Relaxed structures from a DFT study of interstitial O near the interface of HfO2/SiO2 on Si(001)

They can include metastable forms and reference structures, such as a clean host or a free molecule. Learned potentials proposed many of the starting structures, and made any amorphous part.

A periodic cell (H4Hf33O131Si122), relaxed in r2SCAN:
290
Lattice="10.8885 0 0 0 10.8885 0 1.0762 -0.3654 37.9438" pbc="T T T"
O 2.869 2.753 0.116
O 8.332 8.141 0.165
Si 9.479 9.293 0.234
Si 4.049 3.877 0.26
Si 1.609 1.755 0.396
Si 2.02 7.068 0.354
Si 4.121 9.406 0.382
Si 7.529 1.82 0.544
Si 7.219 6.997 0.468
Si 9.202 3.602 0.573
Si 0.26 8.173 1.513
Si 2.848 0.074 1.579
Si 5.693 2.806 1.625
Si 8.506 0.045 1.689
Si 3.05 5.486 1.697
Si 5.652 8.221 1.712
Si 0.121 2.793 1.828
Si 8.334 5.413 1.76
Si 4.288 1.4 2.946
Si 1.581 4.182 3.046
Si 9.806 6.82 2.969
Si 1.55 9.558 2.966
Si 7.053 9.598 3.018
Si 6.95 4.138 3.119
Si 4.365 6.831 3.099
Si 9.804 1.323 3.166
Si 8.424 8.191 4.34
Si 5.648 0.053 4.354
Si 8.37 2.745 4.4
Si 2.948 2.76 4.351
Si 0.236 5.517 4.413
Si 2.935 8.218 4.351
Si 0.281 -0.023 4.461
Si 5.671 5.494 4.501
Si 6.997 1.41 5.734
Si 9.755 4.118 5.748
Si 1.597 6.874 5.747
Si 4.303 9.566 5.737
Si 1.625 1.396 5.768
Si 4.279 4.105 5.767
Si 7.079 6.861 5.778
Si 9.756 9.529 5.759
Si 2.971 0.041 7.139
Si 8.384 0.056 7.051
Si 0.232 2.756 7.112
Si 5.653 2.754 7.116
Si 2.943 5.499 7.095
Si 8.411 5.47 7.139
Si 0.234 8.19 7.122
Si 5.681 8.213 7.111
Si 7.04 9.627 8.425
Si 4.328 1.405 8.509
Si 9.724 1.39 8.456
Si 1.601 4.143 8.453
Si 7.017 4.1 8.48
Si 4.322 6.818 8.474
Si 9.773 6.84 8.488
Si 1.589 9.549 8.478
Si 11.074 0.01 9.802
Si 2.978 2.817 9.827
Si 11.141 5.476 9.831
Si 2.973 8.19 9.831
Si 8.412 8.289 9.755
Si 5.707 0.045 9.851
Si 8.35 2.723 9.851
Si 5.682 5.462 9.858
Si 1.57 1.406 11.057
Si 9.743 4.106 11.134
Si 7.045 6.955 11.068
Si 1.612 6.834 11.201
Si 4.368 9.539 11.181
Si 9.73 9.563 11.24
Si 7.029 1.357 11.302
Si 4.346 4.109 11.29
Si 2.94 0.059 12.369
Si 11.059 2.661 12.428
Si 8.512 5.703 12.35
Si 2.963 5.508 12.603
Si 5.697 8.165 12.603
Si 11.149 8.209 12.553
Si 8.328 -0.064 12.695
Si 5.586 2.614 12.694
O 7.334 5.012 13.23
Si 1.527 4.032 13.717
Si 1.673 9.615 13.743
Si 4.203 1.228 13.937
Si 9.774 1.314 13.915
Si 9.804 6.873 13.914
Si 4.269 6.896 14.032
Si 6.989 9.441 14.157
Si 6.745 3.888 14.274
Si 2.604 2.501 15.081
Si 10.894 5.156 15.051
Si 0.544 0.182 15.164
Si 8.671 2.888 15.234
Si 3.265 8.741 15.215
Si 5.078 10.356 15.245
Si 5.746 5.703 15.421
Si 8.21 7.767 15.439
O 1.518 1.409 15.64
O 9.739 4.093 15.611
O 7.083 6.614 15.701
H 0.769 5.742 16.172
O 3.063 3.318 16.417
H 5.351 -0.078 16.64
O 8.23 2.098 16.601
O 11.181 10.23 16.555
O 2.461 8.623 16.677
O 5.013 5.563 16.87
O 8.857 8.029 16.94
Si 1.258 9.337 17.529
O 6.479 3.606 17.785
Si 7.835 2.733 18.037
Si 2.585 3.345 17.968
O 10.025 5.888 17.998
O 1.06 3.946 18.093
Si 5.29 4.652 18.167
Si 9.753 7.475 18.186
O 11.184 8.228 18.206
O 2.661 1.848 18.548
O 9.203 3.476 18.539
O 3.827 4.14 18.68
Si 10.499 4.481 18.667
O 1.933 10.225 18.704
O 7.339 1.594 19.049
O 5.951 5.52 19.355
Si 2.052 0.73 19.528
O 8.978 7.721 19.622
O 11.449 1.273 19.902
O 6.644 10.095 20
O 10.732 4.745 20.235
Si 7.501 0.574 20.278
O 9.105 0.296 20.4
O 2.919 0.57 20.879
Si 6.386 5.167 20.868
Si 10.37 1.039 21.055
O 7.831 4.517 21.135
Si 9.192 7.986 21.214
Hf 5.993 8.808 21.328
O 5.285 4.132 21.492
O 6.378 6.656 21.537
O 10.371 8.946 21.552
O 7.084 1.205 21.694
O 3.26 5.751 21.675
Hf 9.727 4.469 21.846
O 10.026 2.422 21.908
O 4.142 8.23 21.884
O 9.32 6.585 22.084
O 7.858 8.575 22.051
O 2.84 3.138 22.187
Si 3.88 4.358 22.219
O 1.545 7.687 22.153
O 10.996 0.269 22.34
Si 3.011 7.181 22.375
O 5.379 10.28 22.593
Hf 3.142 1.028 22.794
Hf 0.679 9.226 23.116
O 11.293 4.82 23.161
Hf 7.584 6.644 23.346
O 2.566 9.952 23.29
Hf 6.569 0.846 23.569
O 4.894 1.958 23.6
O 1.576 1.799 23.735
O 6.468 5.016 23.831
O 3.827 4.598 23.873
Hf 10.422 1.53 23.965
O 8.401 1.985 24.026
O 8.859 4.871 23.966
O 5.876 7.623 24.049
O 3.342 7.207 24.051
Hf 4.426 9.193 24.136
Hf 1.834 3.817 24.188
Hf 10.426 6.034 24.748
O 11.459 7.826 24.659
O 10.623 10.592 24.739
O 8.729 7.462 24.799
O 6.207 10.143 24.912
Hf 7.499 3.611 25.021
Hf 5.036 5.928 24.992
O 3.705 0.332 25.058
O 10.992 3.068 25.265
O 1.373 5.476 25.482
O 6.573 1.671 25.566
Hf 4.534 2.202 25.729
O 2.706 3.002 25.91
O 5.581 4.012 25.937
Hf 2.149 7.316 26.015
O 3.707 8.77 26.037
O 6.694 6.273 26.33
O 3.755 6.026 26.514
O 8.588 9.774 26.534
O 9.782 5.996 26.62
Hf 6.802 -0.246 26.776
Hf 8.289 7.591 26.793
Hf 10.51 10.418 26.794
O 1.442 0.772 26.852
O 7.99 3.76 26.913
O 1.27 9.117 26.87
Hf 3.008 10.474 26.906
O 9.913 1.451 27.038
Hf 0.929 2.712 27.167
O 4.681 0.886 27.356
O 6.485 8.809 27.564
Hf 6.502 4.916 27.899
O 9.964 7.95 28.024
O 1.938 6.904 28.075
O 7.258 1.132 28.204
O 10.381 3.913 28.207
O 2.232 3.792 28.324
Hf 8.868 2.495 28.382
O 4.896 3.666 28.456
Hf 3.37 5.472 28.497
O 8.014 6.175 28.555
Hf 9.946 5.855 28.756
O 5.216 6.385 28.855
O 2.762 9.721 28.866
O 10.611 10.335 28.878
Hf 0.827 8.514 28.978
Hf 5.589 1.881 29.209
O 0.918 1.867 29.348
O 7.292 3.473 29.406
Hf 5.757 8.325 29.394
O 5.399 10.482 29.659
O 3.72 1.507 29.9
O 11.063 6.939 30.114
Hf 2.349 2.971 30.204
O 9.273 1.886 30.276
O 2.897 5.113 30.384
O 7.376 8.209 30.369
Hf 3.595 10.362 30.52
Hf 10.893 0.492 30.587
O 9.531 4.671 30.737
O 4.392 8.47 30.888
O 0.919 9.365 30.885
O 5.844 2.504 31.236
Hf 7.922 3.249 31.396
O 1.936 0.862 31.605
O 1.046 3.69 31.654
Si 7.705 8.408 31.938
Si 10.569 4.509 31.955
O 3.494 3.382 32.072
O 7.064 4.934 32.068
Hf 11.16 7.87 32.135
O 9.166 7.847 32.2
O 9.873 0.095 32.276
O 2.388 7.213 32.257
O 7.454 9.956 32.312
Si 4.824 2.6 32.511
Hf 2.507 5.187 32.461
O 7.8 1.71 32.627
O 11.229 5.817 32.621
O 3.202 9.84 32.696
O 6.492 7.594 32.753
Si 8.4 0.25 32.92
O 4.254 1.117 32.883
O 4.717 5.946 32.943
Si 2.739 0.478 32.992
Hf 4.049 7.956 32.956
O 9.746 3.598 33.057
Si 6.367 5.941 33.087
O 5.441 3.319 33.838
O 11.198 8.729 33.919
O 1.919 0.783 34.312
O 2.428 5.206 34.422
O 8.254 0.072 34.544
O 7.183 5.841 34.497
Si 9.974 3.447 34.718
O 3.407 7.626 34.812
O 11.5 2.891 35.052
O 8.778 2.522 35.248
O 9.255 7.479 35.225
O 3.481 2.551 35.315
O 9.634 4.924 35.269
Si 10.752 8.152 35.35
Si 1.95 1.968 35.431
Si 5.109 2.808 35.366
Si 2.433 6.463 35.438
O 6.191 1.577 35.52
Si 8.483 6.072 35.458
Si 7.804 1.251 35.553
O 11.815 6.992 35.727
O 5.441 3.826 36.598
O 10.809 9.247 36.58
O 1.861 1.286 36.898
O 2.866 5.899 36.9
O 7.864 6.013 36.959
O 8.158 0.792 37.051
H 5.843 9.608 37.111
H 10.768 3.655 37.188
O 4.115 7.902 37.854

A periodic cell (H4Hf33O131Si122), relaxed in HSE06:
290
Lattice="10.8885 0 0 0 10.8885 0 1.0762 -0.3654 37.9438" pbc="T T T"
O 2.843 2.741 0.152
O 8.308 8.127 0.207
Si 4.022 3.862 0.281
Si 9.454 9.276 0.256
Si 1.588 1.739 0.419
Si 1.997 7.066 0.368
Si 4.095 9.404 0.42
Si 7.192 6.985 0.493
Si 7.5 1.809 0.573
Si 9.167 3.585 0.616
Si 0.233 8.16 1.534
Si 2.82 0.067 1.616
Si 5.66 2.796 1.644
Si 8.477 0.027 1.706
Si 3.018 5.476 1.707
Si 5.624 8.207 1.738
Si 0.093 2.773 1.849
Si 8.295 5.398 1.795
Si 4.263 1.399 2.969
Si 9.774 6.811 2.986
Si 1.515 9.546 2.988
Si 7.025 9.586 3.038
Si 6.905 4.119 3.146
Si 1.55 4.175 3.057
Si 4.329 6.816 3.117
Si 9.773 1.304 3.184
Si 5.624 0.05 4.366
Si 8.326 2.716 4.413
Si 2.917 2.758 4.363
Si 0.2 5.505 4.423
Si 2.899 8.207 4.367
Si 8.394 8.18 4.359
Si 0.245 -0.04 4.485
Si 5.628 5.482 4.523
Si 9.7 4.108 5.735
Si 4.27 9.574 5.731
Si 1.594 1.393 5.77
Si 6.977 1.373 5.774
Si 4.239 4.095 5.791
Si 1.552 6.865 5.761
Si 7.04 6.853 5.788
Si 9.724 9.51 5.788
Si 2.943 0.041 7.14
Si 8.358 0.007 7.114
Si 5.629 2.741 7.121
Si 11.055 2.741 7.081
Si 2.892 5.493 7.108
Si 8.374 5.46 7.141
Si 5.649 8.235 7.096
Si 11.083 8.174 7.153
Si 1.492 4.141 8.417
Si 4.274 6.869 8.433
Si 4.308 1.397 8.509
Si 9.715 1.375 8.474
Si 6.99 4.088 8.482
Si 9.717 6.823 8.515
Si 1.56 9.556 8.479
Si 7.012 9.559 8.498
Si 2.873 2.806 9.731
Si 11.068 -0.002 9.838
Si 5.642 5.519 9.772
Si 2.938 8.214 9.834
Si 5.686 0.036 9.87
Si 8.344 2.714 9.851
Si 11.067 5.459 9.854
Si 8.353 8.183 9.878
Si 4.094 4.327 11.043
Si 1.6 1.386 11.083
Si 9.698 4.078 11.186
Si 6.987 6.798 11.221
Si 1.503 6.9 11.171
Si 4.363 9.53 11.195
Si 7.092 1.298 11.292
Si 9.707 9.542 11.262
O 4.835 3.438 12.174
Si 3.029 0.091 12.431
Si 11.082 2.653 12.424
Si 2.866 5.622 12.531
Si 8.35 5.426 12.574
Si 5.684 8.164 12.626
Si 11.084 8.199 12.588
Si 8.363 -0.073 12.719
Si 5.916 2.485 12.919
Si 1.598 4.023 13.666
Si 1.718 9.58 13.742
Si 9.835 1.301 13.924
Si 9.76 6.765 13.933
Si 4.265 6.859 14.011
Si 4.369 1.169 14.077
Si 7.155 4.069 14.127
Si 7.024 9.429 14.159
Si 0.614 0.168 15.146
Si 2.692 2.5 15.053
Si 11.037 5.158 15.066
Si 3.289 8.675 15.229
Si 8.871 2.949 15.252
Si 5.875 5.71 15.3
Si 5.12 10.238 15.338
Si 8.262 7.8 15.451
O 1.595 1.402 15.562
O 10.01 4.035 15.735
O 7.049 6.754 15.74
H 0.933 5.836 16.123
O 3.048 3.344 16.394
O 8.294 2.157 16.56
O 11.253 10.252 16.555
O 5.126 5.387 16.711
O 2.48 8.581 16.686
H 5.411 10.616 16.75
O 8.916 8.068 16.943
Si 1.308 9.345 17.531
O 6.528 3.549 17.84
Si 2.611 3.375 17.948
Si 7.907 2.72 18.025
O 10.075 5.922 17.985
O 1.105 3.995 18.11
Si 5.348 4.622 18.107
Si 9.799 7.504 18.192
O 11.219 8.269 18.232
O 2.678 1.882 18.538
O 9.25 3.496 18.533
O 3.872 4.165 18.624
Si 10.535 4.512 18.659
O 2.01 10.242 18.682
O 7.458 1.532 18.996
O 5.973 5.539 19.285
Si 2.087 0.749 19.506
O 9.02 7.738 19.624
O 0.581 1.248 19.877
O 6.673 10.085 19.977
O 10.736 4.771 20.229
Si 7.544 0.55 20.261
O 9.139 0.261 20.433
Si 6.386 5.186 20.811
O 2.95 0.601 20.857
Si 10.404 1.031 21.045
O 7.824 4.537 21.107
Si 9.201 7.987 21.22
Hf 5.999 8.805 21.299
O 5.276 4.169 21.444
O 6.372 6.665 21.497
O 10.358 8.95 21.609
O 7.093 1.202 21.656
O 3.25 5.773 21.672
Hf 9.721 4.47 21.827
O 10.047 2.418 21.882
O 4.154 8.241 21.879
O 7.854 8.559 22.035
O 9.32 6.58 22.074
O 2.851 3.161 22.175
Si 3.885 4.383 22.2
O 1.56 7.718 22.15
O 11.051 0.284 22.331
Si 3.019 7.202 22.372
O 5.416 10.267 22.582
Hf 3.14 1.049 22.773
Hf 0.701 9.245 23.127
O 11.277 4.813 23.156
Hf 7.577 6.641 23.323
O 2.597 9.973 23.28
Hf 6.582 0.854 23.537
O 4.894 1.946 23.576
O 1.588 1.831 23.721
O 6.469 5.02 23.831
Hf 10.44 1.555 23.944
O 3.839 4.614 23.854
O 8.855 4.875 23.949
O 8.41 1.998 24.006
O 3.349 7.225 24.045
O 5.879 7.618 24.042
Hf 4.443 9.205 24.129
Hf 1.843 3.84 24.182
Hf 10.422 6.045 24.731
O 11.461 7.84 24.66
O 10.637 10.626 24.733
O 8.722 7.449 24.783
O 6.218 10.162 24.902
Hf 7.5 3.62 25.018
Hf 5.041 5.93 24.993
O 3.712 0.342 25.069
O 11.005 3.07 25.26
O 6.576 1.687 25.532
O 1.372 5.495 25.459
Hf 4.536 2.2 25.708
O 2.713 3.017 25.896
O 5.583 4.018 25.935
Hf 2.154 7.327 26.012
O 3.706 8.785 26.027
O 6.693 6.282 26.333
O 3.752 6.037 26.51
O 8.607 9.778 26.522
O 9.784 6.008 26.607
Hf 6.826 -0.233 26.761
Hf 8.298 7.591 26.783
Hf 10.526 10.441 26.788
O 1.456 0.783 26.859
O 7.983 3.766 26.915
O 1.278 9.132 26.872
Hf 3.018 10.481 26.911
O 9.928 1.467 27.05
Hf 0.934 2.72 27.163
O 4.689 0.911 27.35
O 6.504 8.836 27.567
Hf 6.507 4.93 27.9
O 9.972 7.943 28.021
O 1.939 6.912 28.067
O 7.257 1.151 28.188
O 10.383 3.925 28.204
O 2.237 3.795 28.323
Hf 8.869 2.51 28.384
O 4.904 3.694 28.473
Hf 3.376 5.478 28.495
O 8.022 6.185 28.547
Hf 9.954 5.869 28.747
O 5.213 6.41 28.849
O 2.771 9.727 28.874
O 10.619 10.338 28.869
Hf 0.83 8.521 28.975
Hf 5.59 1.892 29.205
O 0.917 1.878 29.361
O 7.293 3.477 29.413
Hf 5.763 8.347 29.394
O 5.398 10.499 29.653
O 3.724 1.521 29.902
O 11.062 6.948 30.111
Hf 2.349 2.983 30.206
O 9.264 1.881 30.271
O 2.888 5.117 30.378
O 7.372 8.229 30.38
Hf 3.602 10.38 30.526
Hf 10.887 0.495 30.583
O 9.539 4.656 30.761
O 4.411 8.498 30.901
O 0.903 9.369 30.882
O 5.85 2.501 31.247
Hf 7.924 3.252 31.401
O 1.937 0.859 31.606
O 1.061 3.697 31.669
Si 7.712 8.418 31.945
Si 10.581 4.505 31.975
O 3.508 3.399 32.063
O 7.069 4.931 32.093
Hf 11.16 7.874 32.139
O 9.171 7.855 32.195
O 9.877 0.105 32.278
O 2.399 7.224 32.259
O 7.465 9.961 32.33
Si 4.824 2.605 32.513
Hf 2.516 5.199 32.461
O 7.816 1.717 32.635
O 11.242 5.823 32.615
O 3.205 9.851 32.701
O 6.509 7.599 32.762
Si 8.411 0.258 32.931
O 4.241 1.128 32.88
Si 2.733 0.483 32.995
O 4.731 5.965 32.952
Hf 4.057 7.967 32.962
O 9.776 3.604 33.09
Si 6.379 5.95 33.101
O 5.423 3.311 33.852
O 11.179 8.72 33.931
O 1.913 0.789 34.314
O 2.438 5.226 34.421
O 7.185 5.85 34.514
O 8.262 0.08 34.553
Si 9.984 3.446 34.748
O 3.416 7.639 34.817
O 11.506 2.889 35.096
O 3.48 2.529 35.338
O 8.791 2.514 35.266
O 9.624 4.915 35.304
O 9.257 7.465 35.251
Si 5.103 2.793 35.379
Si 2.443 6.477 35.439
Si 10.748 8.145 35.364
O 6.198 1.577 35.522
Si 1.949 1.953 35.453
Si 8.478 6.066 35.484
Si 7.809 1.253 35.565
O 11.826 7.001 35.732
O 5.423 3.799 36.621
O 10.791 9.226 36.606
O 1.861 1.259 36.913
O 2.867 5.914 36.904
O 7.85 6.011 36.979
O 8.145 0.801 37.068
H 10.72 3.637 37.227
H 5.818 9.61 37.153
O 4.083 7.911 37.894

A periodic cell (H4Hf33O131Si122, charge +1, net moment 1 μB), relaxed in HSE06:
290
Lattice="10.8885 0 0 0 10.8885 0 1.0762 -0.3654 37.9438" pbc="T T T"
O 2.84 2.751 0.178
O 8.308 8.133 0.232
Si 9.453 9.281 0.241
Si 4.02 3.869 0.266
Si 1.997 7.067 0.349
Si 1.583 1.745 0.409
Si 4.096 9.412 0.408
Si 7.192 6.986 0.48
Si 7.501 1.814 0.555
Si 9.17 3.591 0.603
Si 0.234 8.164 1.535
Si 2.82 0.073 1.616
Si 5.662 2.801 1.643
Si 8.476 0.034 1.705
Si 3.016 5.481 1.71
Si 5.623 8.213 1.735
Si 8.298 5.399 1.794
Si 0.088 2.778 1.851
Si 4.262 1.406 2.961
Si 1.549 4.178 3.05
Si 9.773 6.814 2.977
Si 1.514 9.552 2.982
Si 7.026 9.59 3.029
Si 6.903 4.124 3.14
Si 4.326 6.824 3.11
Si 9.769 1.31 3.181
Si 5.625 0.056 4.366
Si 8.322 2.723 4.419
Si 2.916 2.761 4.367
Si 0.197 5.508 4.426
Si 2.897 8.214 4.372
Si 8.393 8.183 4.362
Si 0.243 -0.037 4.487
Si 5.625 5.486 4.524
Si 9.697 4.112 5.734
Si 4.271 9.581 5.727
Si 1.591 1.395 5.768
Si 6.976 1.376 5.773
Si 4.238 4.1 5.79
Si 1.551 6.868 5.758
Si 7.038 6.855 5.785
Si 9.724 9.513 5.785
Si 2.943 0.045 7.146
Si 8.357 0.01 7.12
Si 5.627 2.745 7.129
Si 11.051 2.743 7.087
Si 2.89 5.497 7.114
Si 8.371 5.463 7.148
Si 5.648 8.239 7.102
Si 11.081 8.177 7.159
Si 1.49 4.142 8.416
Si 4.274 6.872 8.433
Si 4.308 1.399 8.513
Si 9.714 1.377 8.476
Si 6.99 4.089 8.486
Si 9.715 6.826 8.516
Si 1.561 9.559 8.479
Si 7.012 9.56 8.5
Si 2.867 2.809 9.736
Si 11.067 -0.001 9.846
Si 5.641 5.523 9.779
Si 2.937 8.216 9.841
Si 5.687 0.039 9.881
Si 8.342 2.713 9.863
Si 11.066 5.461 9.861
Si 8.352 8.184 9.887
Si 4.093 4.326 11.047
Si 1.602 1.384 11.085
Si 9.699 4.078 11.188
Si 6.989 6.797 11.225
Si 1.505 6.899 11.172
Si 4.366 9.527 11.198
Si 7.096 1.292 11.302
Si 9.71 9.539 11.266
O 4.841 3.421 12.158
Si 3.03 0.091 12.444
Si 11.083 2.652 12.436
Si 2.868 5.623 12.538
Si 8.351 5.425 12.588
Si 5.686 8.164 12.639
Si 11.085 8.195 12.596
Si 8.367 -0.08 12.727
Si 5.915 2.484 12.929
Si 1.599 4.026 13.669
Si 1.72 9.576 13.743
Si 9.835 1.298 13.926
Si 9.763 6.763 13.94
Si 4.263 6.861 14.017
Si 4.37 1.167 14.087
Si 7.154 4.066 14.135
Si 7.026 9.428 14.167
Si 2.692 2.505 15.064
Si 11.041 5.158 15.08
Si 0.615 0.164 15.157
Si 3.288 8.677 15.243
Si 8.87 2.944 15.265
Si 5.872 5.71 15.314
Si 5.123 10.239 15.351
Si 8.266 7.799 15.466
O 1.593 1.402 15.553
O 10.014 4.029 15.726
O 7.051 6.753 15.731
H 0.941 5.833 16.132
O 3.043 3.349 16.397
O 8.296 2.148 16.564
O 11.256 10.244 16.555
O 5.12 5.392 16.716
O 2.478 8.576 16.689
H 5.422 10.616 16.76
O 8.919 8.066 16.947
Si 1.308 9.341 17.545
O 6.53 3.553 17.815
Si 7.904 2.72 18.031
Si 2.608 3.374 17.959
O 10.076 5.918 17.976
O 1.103 3.995 18.108
Si 5.351 4.62 18.113
Si 9.799 7.497 18.204
O 11.22 8.262 18.233
O 2.676 1.877 18.531
O 9.25 3.495 18.525
O 3.874 4.161 18.625
Si 10.534 4.512 18.667
O 2.014 10.243 18.681
O 7.442 1.538 18.998
O 5.981 5.534 19.284
Si 2.088 0.749 19.513
O 9.016 7.731 19.625
O 0.582 1.246 19.874
O 6.671 10.083 19.971
O 10.735 4.776 20.231
Si 7.54 0.549 20.261
O 9.138 0.267 20.416
Si 6.39 5.186 20.815
O 2.955 0.599 20.856
Si 10.401 1.031 21.041
O 7.827 4.532 21.1
Si 9.2 7.987 21.223
Hf 5.998 8.808 21.303
O 5.278 4.168 21.44
O 6.377 6.666 21.493
O 10.363 8.949 21.595
O 7.096 1.198 21.657
O 3.251 5.77 21.668
Hf 9.718 4.469 21.834
O 10.046 2.419 21.876
O 4.153 8.239 21.871
O 7.856 8.563 22.035
O 9.319 6.58 22.073
O 1.56 7.716 22.144
O 2.854 3.158 22.171
Si 3.886 4.381 22.198
O 11.043 0.282 22.327
Si 3.019 7.2 22.368
O 5.411 10.271 22.581
Hf 3.144 1.049 22.777
Hf 0.7 9.243 23.121
O 11.279 4.813 23.153
Hf 7.577 6.645 23.325
O 2.595 9.971 23.276
Hf 6.582 0.853 23.54
O 4.896 1.948 23.577
O 1.586 1.829 23.716
O 6.47 5.021 23.827
Hf 10.439 1.553 23.942
O 3.839 4.613 23.851
O 8.856 4.874 23.944
O 8.41 1.999 24.003
O 3.349 7.224 24.04
O 5.878 7.62 24.037
Hf 4.44 9.205 24.127
Hf 1.844 3.839 24.179
Hf 10.423 6.044 24.729
O 11.461 7.839 24.655
O 10.638 10.624 24.729
O 8.724 7.449 24.782
O 6.216 10.161 24.9
Hf 7.5 3.619 25.016
Hf 5.04 5.931 24.989
O 3.71 0.343 25.064
O 11.004 3.07 25.256
O 6.577 1.686 25.533
O 1.372 5.494 25.457
Hf 4.537 2.202 25.708
O 2.712 3.016 25.893
O 5.583 4.019 25.932
Hf 2.152 7.327 26.008
O 3.704 8.784 26.024
O 6.693 6.281 26.329
O 3.751 6.037 26.508
O 8.607 9.776 26.52
O 9.783 6.006 26.605
Hf 6.825 -0.237 26.759
Hf 8.297 7.59 26.781
Hf 10.525 10.44 26.783
O 1.454 0.784 26.858
O 7.982 3.764 26.913
O 1.277 9.131 26.869
Hf 3.017 10.482 26.906
O 9.926 1.467 27.046
Hf 0.932 2.721 27.157
O 4.687 0.91 27.348
O 6.505 8.83 27.565
Hf 6.505 4.929 27.895
O 9.972 7.94 28.019
O 1.934 6.908 28.064
O 7.256 1.147 28.188
O 10.382 3.922 28.204
O 2.236 3.793 28.321
Hf 8.867 2.507 28.379
O 4.902 3.689 28.468
Hf 3.373 5.477 28.488
O 8.022 6.182 28.545
Hf 9.953 5.868 28.741
O 5.211 6.406 28.848
O 2.769 9.722 28.868
O 10.618 10.336 28.866
Hf 0.829 8.521 28.968
Hf 5.588 1.889 29.198
O 0.915 1.876 29.363
O 7.29 3.473 29.41
Hf 5.764 8.343 29.39
O 5.393 10.49 29.647
O 3.724 1.516 29.905
O 11.059 6.949 30.113
Hf 2.349 2.979 30.201
O 9.259 1.878 30.271
O 2.887 5.117 30.376
O 7.374 8.227 30.379
Hf 3.597 10.374 30.518
Hf 10.885 0.493 30.578
O 9.537 4.651 30.765
O 4.41 8.492 30.901
O 0.908 9.368 30.878
O 5.852 2.494 31.246
Hf 7.922 3.247 31.393
O 1.937 0.857 31.609
O 1.063 3.696 31.669
Si 7.712 8.42 31.942
Si 10.583 4.503 31.973
O 3.509 3.399 32.061
O 7.071 4.927 32.094
Hf 11.158 7.87 32.123
O 9.17 7.859 32.202
O 9.878 0.102 32.279
O 2.398 7.223 32.26
O 7.462 9.963 32.33
Hf 2.515 5.198 32.449
Si 4.824 2.603 32.507
O 7.819 1.722 32.646
O 11.241 5.822 32.616
O 3.21 9.851 32.703
O 6.51 7.598 32.761
Si 8.412 0.258 32.925
O 4.241 1.133 32.898
Si 2.736 0.481 32.993
O 4.732 5.963 32.953
Hf 4.059 7.966 32.95
O 9.784 3.601 33.096
Si 6.379 5.95 33.094
O 5.423 3.313 33.849
O 11.189 8.714 33.928
O 1.915 0.788 34.317
O 2.434 5.22 34.419
O 7.186 5.849 34.513
O 8.265 0.077 34.553
Si 9.988 3.446 34.744
O 3.421 7.639 34.82
O 11.508 2.891 35.108
O 8.802 2.513 35.282
O 9.627 4.911 35.313
O 9.262 7.463 35.261
Si 1.95 1.955 35.445
O 3.483 2.528 35.356
Si 5.105 2.793 35.367
Si 2.447 6.476 35.425
Si 10.756 8.139 35.353
O 6.202 1.583 35.529
Si 8.481 6.064 35.472
Si 7.813 1.253 35.554
O 11.834 7.005 35.749
O 5.421 3.8 36.619
O 10.79 9.226 36.601
O 1.859 1.263 36.914
O 2.874 5.911 36.898
O 7.852 6.013 36.975
O 8.139 0.796 37.066
H 5.814 9.62 37.143
H 10.74 3.656 37.226
O 4.083 7.917 37.904
